Relaxed crystal structures

Hf3Fe8Zn (R3m), relaxed in r2SCAN:
{"group": "R3m", "cell": {"a": 4.917, "c": 24.064}, "sites": [["Hf", "3a", 0, 0, 0], ["Hf", "3a", 0, 0, 0.1276], ["Hf", "3a", 0, 0, 0.5072], ["Fe", "3a", 0, 0, 0.3152], ["Fe", "3a", 0, 0, 0.815], ["Fe", "9b", 0.1661, 0.8339, 0.3983], ["Fe", "9b", 0.1674, 0.8326, 0.8989], ["Zn", "3a", 0, 0, 0.6297]]}
